Relaxed crystal structures

KCrSe2 (I-42d), relaxed in r2SCAN:
{"group": "I-42d", "cell": {"a": 7.384, "c": 8.312}, "sites": [["Cr", "4a", 0, 0, 0], ["K", "4b", 0, 0, 0.5], ["Se", "8d", 0.1536, 0.25, 0.125]]}
